Relaxed structures from a DFT study of interstitial H near the interface of amorphous HfO2 on amorphous Al2O3

They can include metastable forms and reference structures, such as a clean host or a free molecule. Learned potentials proposed many of the starting structures, and made any amorphous part.

A periodic cell (Al104HHf80O316, net moment 1 μB), relaxed in HSE06:
501
Lattice="11 11 0 -11 11 0 0 0 23.3476" pbc="T T T"
Al 1.539 12.999 0.038
Al -3.215 16.702 0.003
Al 3.304 18.273 0.04
O 0.732 4.58 0.092
Hf -0.032 6.627 0.167
O 0.794 15.559 0.171
Hf 0.017 17.625 0.274
O 2.443 11.562 0.414
Hf -6.318 13.297 0.415
Hf 1.17 20.557 0.364
O -1.308 3.075 0.513
O 3.672 5.446 0.485
Hf 1.578 9.778 0.52
O -8.6 11.213 0.536
Hf 4.753 13.338 0.51
O -1.281 14.055 0.516
O -3.936 7.295 0.619
O 3.777 16.603 0.561
O 7.137 7.199 0.69
Hf 4.974 9.694 0.654
Hf 8.186 12.842 0.82
Hf -2.832 12.893 0.885
Hf -6.509 10.055 1.022
O 1.721 7.714 1.093
O -1.034 8.191 1.148
O 4.485 7.689 1.215
Hf -2.971 8.974 1.154
Hf 7.95 8.982 1.172
O 1.734 18.674 1.176
O -0.947 19.277 1.166
O -6.6 7.931 1.366
O -2.476 11.02 1.509
O 8.511 10.985 1.517
O -3.495 5.042 1.593
O -3.522 15.905 1.59
O 1.001 2 1.668
Hf 5.368 5.81 1.83
O 1.132 13.111 1.794
Hf -5.637 5.916 1.879
O -4.718 9.867 1.869
O -5.969 14.754 1.933
O -0.743 5.721 1.973
O 3.391 9.933 2.027
O -6.601 12.152 1.982
O 5.112 14.868 1.966
O -0.856 16.666 1.999
Hf 0.099 3.837 2.119
O 4.448 12.356 2.147
O 6.235 9.778 2.228
Hf 0.09 14.868 2.218
O 0.824 20.982 2.341
O 0.92 9.949 2.455
O 7.102 12.822 2.635
O -7.631 9.984 2.682
O -3.923 12.824 2.655
Hf -8.655 11.79 2.759
Hf 2.489 11.798 2.769
Hf 3.026 8.088 2.942
O 1.657 4.45 3.041
Hf -0.222 8.317 3.107
O 1.609 15.567 3.13
Hf 2.866 19.04 3.107
O -2.567 9.07 3.188
Hf -0.387 19.491 3.163
Hf -2.543 5.32 3.312
O 3.958 6.341 3.303
O 8.47 9.107 3.259
Hf -2.582 16.296 3.33
O 3.904 17.336 3.348
Hf -3.619 10.937 3.419
O -1.411 3.569 3.519
O -4.366 6.524 3.509
Hf 7.392 10.967 3.495
O -1.459 14.51 3.536
O -4.362 17.494 3.468
O 1.365 7.243 3.682
Hf -5.691 13.694 3.677
Hf 5.335 13.697 3.669
O 1.116 18.337 3.731
O -7.477 12.861 4.137
O -1.524 6.99 4.167
O 3.533 12.877 4.223
O -1.566 17.992 4.171
O -3.858 4.042 4.349
O -3.92 14.987 4.353
O -2.001 11.586 4.477
O 9.041 11.678 4.486
O -9.706 11.944 4.462
O 1.34 11.875 4.458
Hf 2.59 5.264 4.579
O 3.475 8.967 4.625
O -6.496 15.29 4.595
O 4.564 15.284 4.646
Hf 2.675 16.17 4.678
Hf 7.537 7.947 4.782
Hf -3.515 7.973 4.754
O -4.606 9.782 4.792
O -0.193 9.14 4.941
O -7.761 8.557 4.98
O -0.245 20.258 5.008
Hf -2.558 2.599 5.055
O -4.52 12.561 5.142
O 6.504 12.604 5.119
Hf -2.587 13.527 5.052
O 6.691 9.873 5.179
Hf -0.18 11.103 5.449
Hf 10.804 11.186 5.5
O 1.95 3.589 5.577
O 1.938 14.529 5.605
Hf -5.291 16.591 5.622
Hf -5.248 5.604 5.688
O -3.25 17.048 5.742
O -3.227 6.114 5.799
O 5.769 7.624 5.796
O -5.215 7.627 5.89
O 1.283 6.093 6.041
O -0.966 5.102 6.145
Hf -0.523 7.212 6.108
Hf -6.35 9.309 6.054
Hf 4.704 9.333 6.082
O -6.807 11.294 6.104
O 4.228 11.309 6.134
Hf 2.648 12.64 6.129
Hf -8.338 12.689 6.098
O -0.929 16.075 6.089
O 1.357 17.066 6.058
Hf -0.446 18.192 6.06
O -0.674 2.173 6.218
O -2.37 8.628 6.234
O -0.7 13.079 6.168
O -2.301 19.473 6.307
O 3.781 6.028 6.372
O 3.84 16.915 6.489
O 1.427 11.019 6.831
O -9.571 11.071 6.845
O -2.902 3.196 6.926
O -2.884 14.176 6.912
Hf 0.628 4.134 6.993
O -6.619 13.84 7.012
O 4.373 13.851 7.036
Hf 0.642 15.146 7.019
Hf -5.327 12.253 7.201
Hf 5.676 12.284 7.217
O 0.901 8.228 7.321
O 0.928 19.239 7.303
O -1.081 10.639 7.39
O 9.886 10.667 7.386
Hf -2.569 5.129 7.521
Hf 7.896 9.854 7.456
O -3.252 11.829 7.514
O 7.729 11.847 7.508
O -4.744 16.03 7.496
Hf -2.557 16.111 7.467
O -4.71 5.037 7.556
Hf -3.06 9.849 7.588
Hf 2.512 6.967 7.667
O -5.103 10.136 7.708
Hf 2.545 17.982 7.673
O 1.629 2.459 7.831
O 3.673 8.722 7.793
O 5.858 10.16 7.788
O -1.42 6.94 7.891
O -7.288 8.71 7.857
O 1.591 13.433 7.851
O -1.296 17.821 7.872
Hf -1.582 1.821 8.094
Hf -1.546 12.802 8.072
Hf 0.631 20.966 8.347
O -0.935 3.832 8.439
O 1.514 5.324 8.393
Hf 0.644 9.96 8.372
O -0.924 14.814 8.414
O 1.531 16.332 8.399
O -7.115 11.803 8.691
O 3.868 11.826 8.716
Hf -6.076 15.035 8.658
Hf 4.891 15.054 8.66
O -4.975 13.351 8.951
O 6.013 13.372 8.963
O 4.134 5.893 9.302
O 8.318 9.196 9.266
O 4.123 16.919 9.332
O -0.006 0.83 9.363
O -2.606 9.259 9.383
Hf -6.72 9.938 9.436
Hf 4.275 9.943 9.426
O -0.007 11.813 9.378
O -2.646 16.476 9.519
O -2.623 5.493 9.567
Hf -8.781 12.665 9.608
Hf 2.205 12.681 9.638
O 3.207 3.512 9.684
O -8.885 10.343 9.735
O 3.185 14.53 9.693
O 2.121 10.348 9.753
Hf -1.582 18.336 9.826
Hf -1.571 7.341 9.889
O 2.245 7.304 9.917
O 0 8.682 9.922
O 2.189 18.316 9.915
O -0.04 19.713 9.898
O -2.117 2.188 10.003
O -5.212 8.467 10.038
O 5.761 8.456 10.013
O -2.113 13.183 9.987
Hf 2.207 5.222 10.279
Hf 2.183 16.244 10.294
Hf -1.41 4.063 10.531
O -5.158 10.945 10.456
O 5.804 10.934 10.494
Hf -1.432 15.067 10.516
O 0.799 3.799 10.566
O 0.782 14.806 10.575
O -5.38 14.984 10.802
O 5.594 14.99 10.809
Hf -6.459 7.145 10.892
Hf 4.523 7.143 10.872
Hf -5.414 12.89 10.894
Hf 5.557 12.891 10.891
O -0.484 6.05 11.024
Hf 7.247 9.59 11.021
O -0.504 17.057 11.007
Hf -3.755 9.611 11.08
O -7.385 8.953 11.229
O 3.617 8.952 11.243
Hf -0.807 0.853 11.294
Hf -0.822 11.865 11.299
O -7.297 12.502 11.259
O 3.674 12.532 11.282
Hf 1.5 19.884 11.327
Hf 1.511 8.894 11.357
O -2.627 7.88 11.511
O -2.636 18.865 11.467
O 1.28 1.45 11.58
O 1.255 12.46 11.607
O 8.249 11.256 11.737
O -2.765 11.287 11.777
O -2.769 4.416 12.048
O 3.204 5.944 12.01
O -4.858 6.491 12.027
O 6.129 6.494 12.029
O 3.192 16.968 12.011
O -0.831 2.706 12.119
Al -4.493 4.748 12.056
O -0.029 10.123 12.102
O -0.857 13.719 12.116
O -2.765 15.438 12.051
Al -4.492 15.756 12.068
O -0.018 21.114 12.099
Al 0.871 3.174 12.228
Al 0.845 14.191 12.243
Al -8.273 12.201 12.733
O 6.451 13.047 12.696
O -4.545 13.077 12.715
Al -0.26 6.263 12.778
O 1.106 7.444 12.831
Al 2.709 12.216 12.755
Al -0.279 17.275 12.764
O 1.093 18.447 12.823
Al -3.52 7.32 12.977
O -4.179 9.084 13.003
O 6.843 9.081 12.978
Al -3.519 18.328 12.961
O 0.639 4.768 13.104
O 0.614 15.783 13.122
O -8.885 10.464 13.23
O 2.108 10.457 13.227
Al -2.893 12.33 13.336
Al 8.097 12.291 13.311
O 2.22 2.888 13.375
O 2.202 13.912 13.386
O -1.946 6.313 13.559
Al 2.729 6.597 13.626
O -1.952 17.333 13.57
Al 2.704 17.61 13.628
O -6.759 11.638 13.653
O 4.22 11.639 13.66
O -1.185 11.739 13.683
O 9.808 11.714 13.662
O -4.445 4.569 13.843
Al 0.321 10.667 13.866
O -4.428 15.591 13.861
Al 0.321 21.651 13.872
Al -2.654 4.507 13.951
O -7.481 8.191 13.998
O 3.522 8.184 14.012
Al -2.641 15.537 13.975
Al -5.384 12.535 14.207
Al 5.616 12.517 14.194
O -2.404 2.773 14.281
Al -7.438 10.015 14.266
Al 3.558 10.012 14.268
O -2.382 13.804 14.305
O 4.364 5.855 14.503
O 7.004 11.435 14.515
O -3.99 11.459 14.532
O 4.347 16.852 14.476
Al 1.493 4.066 14.674
O -4.272 7.287 14.728
O 6.74 7.309 14.744
Al -4.19 9.694 14.666
Al 6.82 9.665 14.655
Al 1.497 15.084 14.695
O 0.83 1.174 14.905
Al -0.815 2.083 14.9
O 0.847 12.183 14.911
Al -0.796 13.104 14.925
Al -6.131 7.514 15.011
Al 4.879 7.522 15.031
O 1.935 5.814 15.059
Al -5.614 15.603 15.142
Al 5.355 15.588 15.111
O 1.928 16.833 15.084
O -0.212 9.614 15.184
O -0.203 20.61 15.208
O -0.205 3.777 15.311
O -5.843 9.486 15.299
O 5.16 9.493 15.294
O -5.768 13.792 15.408
O 5.2 13.779 15.379
O -0.184 14.792 15.363
O 8.206 9.149 15.632
O -2.797 9.154 15.612
O -2.611 5.168 15.774
O -7.936 10.812 15.78
O 3.055 10.8 15.788
O -2.59 16.178 15.825
Al -2.824 7.273 15.869
Al -2.807 18.271 15.901
O 2.373 3.18 15.988
Al -8.834 12.333 16.036
O 2.385 14.19 16.004
Al 2.181 12.337 16.05
O -1.049 7.047 16.169
O -1.034 18.049 16.221
Al -1.692 10.393 16.326
O -1.381 12.191 16.327
O 9.597 12.177 16.31
Al -0.806 5.141 16.394
Al 9.299 10.383 16.357
Al 0.025 8.422 16.461
Al -0.769 16.155 16.459
Al 0.032 19.433 16.501
O -6.727 7.325 16.673
O 4.327 7.341 16.699
Al 2.219 6.209 16.794
Al 2.262 17.245 16.818
O 5.824 15.846 16.861
O -5.145 15.854 16.898
Al -6.668 10.312 17.003
Al 4.344 10.293 16.994
O 1.594 7.885 17.119
Al -5.489 13.395 17.179
Al 5.475 13.391 17.152
O 1.599 18.905 17.152
Al -3.39 4.591 17.293
O 0.681 5.441 17.298
O -5.697 11.721 17.349
O 5.274 11.722 17.343
O 7.22 13.801 17.348
O -3.694 7.151 17.447
O -3.743 13.821 17.431
Al -3.362 15.636 17.372
O 0.714 16.475 17.376
O -3.636 18.142 17.515
O -0.641 9.689 17.597
O -2.983 10.932 17.615
O 8.001 10.935 17.643
Al -2.486 12.609 17.6
Al 8.485 12.615 17.569
O -0.659 20.683 17.633
O -8.522 12.536 17.741
Al 2.523 3.367 17.776
Al -5.423 7.615 17.794
Al 5.626 7.616 17.826
O 2.478 12.548 17.76
Al 2.531 14.387 17.794
O -1.454 4.287 17.886
O 3.167 5.163 17.884
O 3.185 16.17 17.904
O -5.495 9.329 18.023
O 5.515 9.333 18.041
O -1.412 15.32 17.963
O -8.058 10.069 18.193
O 2.947 10.069 18.2
Al 4.878 4.974 18.443
O -6.612 14.164 18.411
O 4.396 14.163 18.424
Al 4.903 15.969 18.447
Al 2.11 8.644 18.633
Al -4.135 10.217 18.691
Al 6.855 10.234 18.74
Al 2.089 19.663 18.673
O 1.134 3.504 18.923
Al 0.098 4.977 18.957
O -3.429 5.071 19.02
O 1.185 14.525 18.992
O -1.899 2.019 19.141
Al 0.164 16.019 19.057
O -3.364 16.082 19.119
O -5.682 6.577 19.164
O 5.33 6.559 19.177
O -1.31 6.741 19.227
Al -3.051 6.912 19.202
Al -0.282 10.381 19.188
Al -8.32 11.508 19.242
O -1.814 12.937 19.178
Al -0.322 21.37 19.239
Al 2.713 11.513 19.25
Al -3.019 17.946 19.318
O -3.358 8.809 19.488
O -1.302 17.883 19.54
Al -2.218 3.806 19.564
O 7.575 8.838 19.577
O 0.65 8.935 19.618
O -10.15 11.622 19.557
O 0.88 11.615 19.581
Al -2.164 14.766 19.612
O 0.662 19.982 19.673
O 1.111 6.205 19.839
O 3.051 7.921 19.897
O 3.046 18.943 19.929
O 1.096 17.26 19.978
O -4.249 11.374 20.102
O 6.696 11.408 20.139
Al 0.993 2.294 20.194
Al -0.082 7.43 20.187
Al 1.022 13.286 20.245
O -8.257 13.001 20.276
O 2.773 12.987 20.321
O -5.645 15.414 20.271
O 5.351 15.444 20.276
O 9.44 10.758 20.405
Al -7.03 14.215 20.395
Al 3.964 14.248 20.416
O -0.776 4.24 20.515
O -1.481 10.598 20.454
O 3.86 10.647 20.506
O -7.217 10.668 20.515
Al -0.018 18.562 20.468
Al -2.652 12.138 20.582
Al 8.265 12.259 20.557
O -0.721 15.191 20.565
Al 2.653 6.319 20.723
Al 2.679 17.363 20.774
O -3.103 13.942 20.905
O 7.827 14.029 20.869
Al -5.307 6.098 20.986
Al 5.712 6.056 20.993
O -3.731 6.941 20.972
O -3.759 17.96 21.047
O 2.951 4.554 21.096
Al -7.044 8.92 21.133
Al 3.987 8.885 21.087
O 2.989 15.603 21.123
Al -3.809 8.677 21.186
Al -5.706 11.304 21.242
Al 7.24 8.695 21.306
Al 5.283 11.396 21.288
O -5.92 13.235 21.402
O 5.066 13.275 21.442
O -5.357 9.381 21.495
Al -4.577 14.449 21.636
O 4.29 6.938 21.668
O -6.68 7.021 21.705
O 5.636 9.333 21.71
Al 6.389 14.511 21.656
O -0.469 7.924 21.827
O 0.468 2.444 21.894
Al -1.045 9.626 21.896
O 0.538 13.443 21.971
Al 9.529 10.593 22.154
O 0.038 19.113 22.168
Al -0.654 3.888 22.337
O 1.842 6.47 22.331
O 8.481 11.998 22.327
O -4.641 5.119 22.418
O -2.725 9.334 22.444
O -2.688 11.911 22.373
Al -0.602 14.91 22.385
O -4.596 16.062 22.412
O 1.947 17.441 22.43
O 8.411 9.274 22.481
H -2.819 10.963 22.553
O -1.609 5.514 22.73
O 3.187 8.984 22.711
O -1.547 16.538 22.732
O -7.89 9.033 22.774
O 0.102 10.441 22.836
Al 2.467 4.565 22.859
O -10.94 10.993 22.889
Al 2.558 15.75 22.912
O -5.835 11.394 23.019
O 5.271 11.445 23.081
O 2.814 2.813 23.189
Al 1.328 1.588 23.279
Al -3.262 5.766 23.329
Al 3.256 7.145 23.298
O -4.38 13.714 23.314
O 6.654 13.765 23.317
O 2.972 14.062 23.269

A periodic cell (Al104HHf80O316, charge -1), relaxed in HSE06:
501
Lattice="11 11 0 -11 11 0 0 0 23.3476" pbc="T T T"
Al -3.298 16.702 0.012
O 0.753 4.623 0.132
Al -3.297 5.604 0.086
H -4.914 9.174 0.146
O 0.765 15.601 0.117
Hf -0.13 6.657 0.228
Hf -0.052 17.638 0.196
O 2.413 11.426 0.396
O -8.567 11.481 0.421
Hf -6.246 13.29 0.437
O 3.83 5.577 0.543
Hf 1.273 9.757 0.518
Hf 4.774 13.283 0.459
O -1.251 3.009 0.576
O 6.904 7.205 0.632
Hf -9.635 9.764 0.555
O -1.272 14.002 0.573
O 3.842 16.555 0.553
O -4.098 7.051 0.778
Hf -2.818 12.784 0.796
Hf 8.209 12.8 0.799
Hf -6.333 10.054 1.048
Hf 4.508 10.065 1.017
Hf 7.925 8.899 1.122
O -1.364 8.052 1.187
Hf -3.278 8.912 1.156
O -1.266 19.035 1.193
O -6.65 7.85 1.444
O 1.261 7.837 1.384
O 4.327 7.891 1.407
O 8.478 10.924 1.447
O 1.322 18.823 1.375
O -2.654 10.901 1.466
O -3.566 15.999 1.637
O 1.131 2.13 1.736
O -3.558 4.85 1.686
O 1.123 13.12 1.7
Hf -5.599 5.841 1.928
Hf 5.377 5.861 1.911
O -0.897 5.612 2.047
O 6.205 9.791 1.976
O 4.399 12.047 1.982
O -6.543 12.11 2.009
O 5.053 14.712 1.966
O -5.934 14.761 1.953
O -0.851 16.635 2.041
Hf 0.063 3.865 2.21
Hf 0.068 14.864 2.19
O -7.984 9.928 2.289
O 2.984 9.923 2.342
O 0.472 10.199 2.308
O -4.891 9.806 2.401
O 0.51 21.143 2.351
O -3.895 12.802 2.622
O 7.056 12.757 2.586
Hf -8.602 11.868 2.772
Hf 2.361 11.875 2.771
Hf -0.403 8.449 2.999
Hf -0.286 19.36 3.018
O 1.611 4.556 3.121
Hf 2.816 7.975 3.088
O 1.631 15.517 3.097
Hf 2.926 19.004 3.092
O -2.597 9.092 3.236
O 8.415 9.066 3.188
Hf -2.552 5.27 3.387
O 3.872 6.292 3.353
Hf 7.41 10.913 3.419
Hf -2.546 16.306 3.351
O 3.93 17.293 3.397
Hf -3.594 10.958 3.532
O -4.391 17.506 3.538
O -1.431 3.48 3.57
O -4.369 6.482 3.561
O -1.416 14.539 3.576
Hf -5.607 13.68 3.671
Hf 5.389 13.681 3.711
O 1.111 7.37 3.909
O 1.244 18.293 3.883
O -1.555 7.003 4.145
O -7.423 12.863 4.148
O 3.576 12.851 4.139
O -1.546 18.002 4.157
O -3.893 3.94 4.38
O -3.878 14.985 4.359
O 9.031 11.585 4.462
O -1.919 11.671 4.459
O -9.642 11.892 4.479
O 1.345 11.945 4.475
O -6.408 15.259 4.635
O 4.56 15.255 4.643
Hf 2.691 5.113 4.675
O -7.495 8.841 4.747
Hf 2.647 16.174 4.655
Hf -3.403 7.941 4.809
Hf 7.535 7.959 4.765
O 3.4 8.764 4.766
O -0.279 9.232 4.913
O 6.493 9.799 4.889
O -0.22 20.151 4.932
O -4.458 12.546 5.105
O 6.532 12.536 5.142
Hf 8.468 13.508 5.081
Hf -2.527 13.569 5.077
O -4.207 9.866 5.292
Hf -0.17 11.127 5.448
Hf 10.83 11.074 5.44
O 1.965 3.476 5.594
Hf -5.24 5.59 5.639
O 1.971 14.515 5.598
O -3.19 6.004 5.716
Hf -5.223 16.588 5.674
O -3.195 17.049 5.744
O -5.149 7.62 5.886
O 5.831 7.611 5.91
O -0.887 5.025 6.024
Hf -0.345 7.198 5.951
Hf -0.395 18.198 6.019
O 1.401 6 6.085
Hf -6.25 9.302 6.149
Hf 4.72 9.304 6.062
O -6.728 11.289 6.115
O 4.246 11.288 6.12
Hf -8.315 12.61 6.131
Hf 2.691 12.642 6.126
O -0.91 16.066 6.092
O 1.359 17.014 6.104
O -0.665 2.062 6.181
O -0.651 13.135 6.213
O -2.227 8.412 6.337
O -2.335 19.558 6.268
O 3.846 16.98 6.435
O 3.865 5.935 6.459
O -9.534 10.998 6.816
O 1.462 11.031 6.817
O -2.847 3.16 6.935
O -2.871 14.188 6.936
Hf 0.667 4.123 7.007
O -6.582 13.838 7.024
O 4.417 13.825 7.02
Hf 0.656 15.113 7.014
O 1.003 8.235 7.246
Hf 5.72 12.25 7.205
Hf -5.289 12.262 7.228
O -1.077 10.636 7.343
O 0.987 19.216 7.289
Hf -2.483 5.105 7.44
Hf -3.073 9.838 7.404
O 9.953 10.613 7.377
O -4.68 5.02 7.504
O -3.229 11.835 7.49
O 7.792 11.813 7.496
O -4.675 16.034 7.545
Hf -2.508 16.127 7.481
Hf 7.967 9.829 7.558
Hf 2.574 6.943 7.697
O 5.925 10.138 7.736
Hf 2.568 17.934 7.71
O 1.638 2.405 7.841
O -1.17 6.762 7.838
O -7.279 8.702 7.845
O 3.738 8.693 7.829
O -5.112 10.169 7.829
O 1.652 13.419 7.847
O -1.296 17.888 7.848
Hf -1.509 1.781 8.076
Hf -1.537 12.793 8.082
Hf 0.659 9.941 8.323
O -0.879 3.798 8.407
O 1.572 5.288 8.41
O -0.898 14.816 8.427
O 1.541 16.299 8.428
Hf 0.684 20.935 8.353
Hf 4.964 15.034 8.645
O -7.106 11.823 8.71
O 3.916 11.803 8.711
Hf -6.059 15.041 8.655
O 6.064 13.343 8.949
O -4.952 13.353 8.967
O -2.653 9.164 9.225
O 4.151 5.899 9.315
O 8.415 9.223 9.35
O 4.158 16.883 9.303
O 0.019 0.794 9.371
Hf 4.304 9.924 9.423
O 0.004 11.793 9.354
O -2.605 5.472 9.492
Hf -6.698 9.952 9.455
O -2.59 16.49 9.53
Hf 2.239 12.649 9.628
Hf -8.78 12.669 9.641
O 3.235 3.504 9.7
O -8.856 10.344 9.748
O 2.137 10.332 9.716
O 3.248 14.489 9.687
Hf -1.541 7.316 9.77
Hf -1.533 18.321 9.844
O 2.231 7.29 9.911
O 0.004 8.687 9.871
O 2.284 18.284 9.94
O 0.037 19.664 9.901
O -2.078 2.173 9.983
O -5.222 8.455 10.023
O 5.804 8.452 10.022
O -2.083 13.182 9.99
Hf 2.214 5.208 10.299
Hf 2.242 16.186 10.298
Hf -1.405 4.06 10.502
O -5.168 10.933 10.512
O 5.851 10.926 10.468
Hf -1.391 15.056 10.519
O 0.822 3.758 10.555
O 0.829 14.768 10.567
O -5.374 14.986 10.798
O 5.634 14.972 10.784
Hf -6.474 7.145 10.872
Hf 4.552 7.136 10.878
Hf -5.44 12.885 10.896
Hf 5.575 12.875 10.878
O -0.467 6.032 10.973
Hf -3.712 9.575 10.987
O -0.463 17.031 11.008
Hf 7.272 9.587 11.056
O 3.631 8.944 11.219
Hf -0.806 0.856 11.296
Hf 1.517 8.879 11.32
O -7.367 8.956 11.254
Hf -0.8 11.85 11.287
O -7.317 12.493 11.289
O 3.7 12.484 11.28
O -2.6 7.848 11.428
Hf 1.528 19.889 11.361
O -2.598 18.857 11.481
O 1.265 1.437 11.613
O 1.281 12.433 11.593
O -2.738 11.258 11.722
O 8.25 11.27 11.749
O -2.757 4.424 12.02
Al -4.481 4.753 12.039
O 3.222 5.952 12.006
O -4.851 6.489 12.001
O 6.16 6.491 12.012
O -2.746 15.419 12.032
Al -4.469 15.752 12.046
O 3.226 16.926 12.017
O -0.837 2.718 12.111
O -0.014 10.099 12.083
O -0.824 13.706 12.113
O -0.025 21.101 12.095
Al 0.865 3.174 12.234
Al 0.877 14.163 12.236
Al -0.26 6.264 12.732
O -4.553 13.044 12.699
O 6.447 13.044 12.693
O 1.11 7.438 12.799
Al -8.288 12.2 12.765
Al 2.723 12.189 12.753
Al -0.249 17.254 12.763
O 1.115 18.431 12.82
Al -3.492 7.323 12.922
O -4.114 9.077 12.944
O 6.86 9.074 12.985
Al -3.494 18.314 12.96
O 0.648 4.779 13.088
O 0.65 15.762 13.105
O -8.889 10.435 13.219
O 2.113 10.447 13.229
Al -2.9 12.29 13.3
Al 8.101 12.305 13.313
O 2.222 2.905 13.374
O 2.226 13.885 13.38
O -1.934 6.317 13.528
Al 2.725 6.597 13.62
O -1.185 11.714 13.65
O -1.928 17.309 13.553
Al 2.733 17.581 13.629
O -6.795 11.642 13.698
O 4.224 11.626 13.679
O 9.817 11.724 13.656
O -4.43 4.577 13.825
O -4.418 15.59 13.83
Al -2.641 4.522 13.94
Al 0.32 10.644 13.86
Al 0.32 21.648 13.862
O -7.49 8.172 13.996
O 3.516 8.184 13.994
Al -2.633 15.513 13.951
Al -5.384 12.512 14.208
Al 5.615 12.517 14.197
O -2.39 2.787 14.272
Al -7.446 9.993 14.276
Al 3.555 10.002 14.279
O -2.392 13.775 14.267
O 4.362 5.862 14.469
O -3.988 11.428 14.497
O 7.012 11.442 14.513
O 4.362 16.855 14.482
Al -4.178 9.659 14.623
Al 1.506 4.07 14.68
O -4.257 7.306 14.7
O 6.743 7.292 14.72
Al 6.818 9.677 14.655
Al 1.499 15.062 14.685
O 0.849 1.175 14.879
Al -0.799 2.095 14.891
O 0.835 12.171 14.894
Al -0.809 13.085 14.895
Al -6.12 7.525 15.007
Al 4.877 7.525 15.008
O 1.935 5.822 15.066
Al -5.618 15.607 15.099
Al 5.378 15.594 15.104
O 1.934 16.813 15.073
O -0.207 9.609 15.195
O -0.207 20.614 15.2
O -0.192 3.79 15.315
O -5.839 9.475 15.25
O 5.161 9.479 15.278
O -0.199 14.783 15.325
O -5.781 13.812 15.351
O 5.213 13.793 15.364
O -2.797 9.149 15.609
O 8.208 9.149 15.615
O -2.606 5.175 15.767
O -7.993 10.743 15.8
O 3.027 10.772 15.8
O -2.601 16.171 15.78
Al -2.823 7.277 15.863
Al -2.814 18.271 15.87
O 2.373 3.165 15.992
Al -8.836 12.309 16.048
O 2.369 14.164 15.996
Al 2.153 12.316 16.053
O -1.053 7.056 16.181
O -1.044 18.055 16.188
Al -1.711 10.389 16.341
Al 9.305 10.391 16.336
O -1.402 12.184 16.3
O 9.617 12.187 16.296
Al -0.798 5.152 16.409
Al -0.794 16.147 16.421
Al 0.018 8.434 16.49
Al 0.026 19.434 16.496
O 4.299 7.346 16.671
O -6.698 7.355 16.672
Al 2.22 6.237 16.804
Al 2.224 17.235 16.807
O 5.829 15.847 16.856
O -5.17 15.859 16.857
Al -6.692 10.299 17.015
Al 4.305 10.302 17.024
Al -5.533 13.411 17.125
Al 5.474 13.399 17.141
O 1.589 7.908 17.154
O -5.77 11.745 17.212
O 1.595 18.907 17.161
Al -3.386 4.608 17.304
O 0.671 5.492 17.331
O 5.255 11.729 17.288
Al -3.387 15.605 17.311
O 0.679 16.484 17.339
O -3.782 13.81 17.354
O 7.224 13.807 17.352
O -3.675 7.13 17.455
O -3.671 18.138 17.458
O -0.662 9.695 17.62
O -3.013 10.942 17.6
O 7.994 10.949 17.589
Al -2.519 12.618 17.561
Al 8.497 12.624 17.552
O -0.657 20.697 17.622
Al 2.504 3.37 17.785
Al -5.402 7.624 17.804
Al 5.598 7.619 17.797
O -8.584 12.532 17.76
O 2.427 12.534 17.764
Al 2.51 14.372 17.786
O -1.462 4.301 17.89
O 3.15 5.171 17.876
O -1.455 15.303 17.902
O 3.157 16.165 17.872
O -5.474 9.349 18.019
O 5.506 9.338 18.035
O 2.921 10.077 18.24
O -8.061 10.083 18.253
Al 4.859 4.966 18.414
O -6.635 14.162 18.373
O 4.367 14.157 18.384
Al 4.864 15.962 18.418
Al 2.058 8.664 18.688
Al -4.102 10.2 18.729
Al 6.88 10.221 18.697
Al 2.074 19.668 18.691
O 1.115 3.555 18.928
O 1.131 14.546 18.942
O -3.416 5.065 19.044
Al 0.094 5.057 19.006
Al 0.108 16.046 19.015
O -3.414 16.072 19.048
O -1.857 1.993 19.122
O -5.713 6.558 19.144
O 5.292 6.566 19.143
O -1.867 13.004 19.128
Al -3.006 6.901 19.214
Al -0.348 10.365 19.249
Al -3.005 17.907 19.21
Al -0.334 21.37 19.246
O -1.265 6.69 19.326
Al 2.636 11.536 19.277
Al -8.374 11.55 19.284
O -1.265 17.712 19.312
O -3.286 8.797 19.467
O 7.672 8.811 19.462
Al -2.2 3.782 19.561
O -10.197 11.649 19.605
O 0.808 11.633 19.599
Al -2.196 14.791 19.568
O 0.598 8.938 19.662
O 0.611 19.944 19.66
O 1.101 6.23 19.968
O 3.007 7.973 19.974
O -4.306 11.476 20.035
O 1.112 17.227 19.97
O 3.009 18.974 19.985
O 6.702 11.425 20.069
Al 0.92 2.356 20.215
Al 0.93 13.334 20.215
O -5.688 15.428 20.238
O 5.313 15.416 20.247
Al -0.103 7.47 20.35
O 2.694 13.049 20.305
O -8.313 13.082 20.285
Al -0.094 18.471 20.334
O -1.631 10.707 20.376
O 9.383 10.697 20.376
Al -2.73 12.243 20.533
Al 8.279 12.232 20.527
Al -7.088 14.281 20.457
Al 3.914 14.263 20.457
O -0.751 4.146 20.551
O 3.75 10.717 20.552
O -7.304 10.754 20.587
O -0.748 15.162 20.551
Al 2.637 6.397 20.816
O -3.179 14 20.842
O 7.802 13.98 20.81
Al 2.652 17.393 20.823
Al -5.274 6.061 20.942
Al 5.723 6.074 20.929
O -3.741 6.937 20.935
O -3.728 17.946 20.943
Al -7.06 8.998 21.118
Al 3.952 8.973 21.116
O 2.963 4.653 21.178
Al -3.795 8.667 21.163
Al 7.217 8.68 21.16
O -5.356 9.429 21.19
Al -5.713 11.32 21.212
Al 5.295 11.316 21.238
O 2.967 15.639 21.178
O 5.65 9.394 21.405
O -5.978 13.28 21.456
O 5.027 13.255 21.454
Al -4.618 14.48 21.619
Al 6.38 14.465 21.609
O -6.61 7.016 21.681
O 4.38 7.029 21.672
O 0.515 2.447 21.974
O -0.324 7.818 22.016
O 0.508 13.439 21.965
O -0.338 18.79 22
Al -1.584 10.452 22.127
Al 9.474 10.488 22.126
O -2.509 11.956 22.305
O 8.551 11.989 22.299
Al -0.64 3.885 22.404
O -4.615 5.056 22.372
Al -0.653 14.879 22.4
O -4.629 16.082 22.362
O 2.002 6.572 22.528
O -2.779 9.22 22.476
O 8.221 9.286 22.468
O 2.017 17.559 22.536
O -1.67 5.407 22.787
O -7.765 9.034 22.836
O 3.194 9.041 22.821
O -0.033 10.614 22.793
O -1.654 16.42 22.786
O 0.021 21.562 22.81
Al 2.522 4.771 22.957
O -5.739 11.392 23.01
O 5.259 11.365 23.027
Al 2.546 15.747 22.959
Al 1.543 1.938 23.338
O 2.952 3.049 23.269
Al 3.526 7.25 23.273
Al 1.548 12.91 23.312
O -4.338 13.735 23.295
O 6.674 13.706 23.274
O 2.966 14.014 23.259
Al 3.556 18.245 23.291
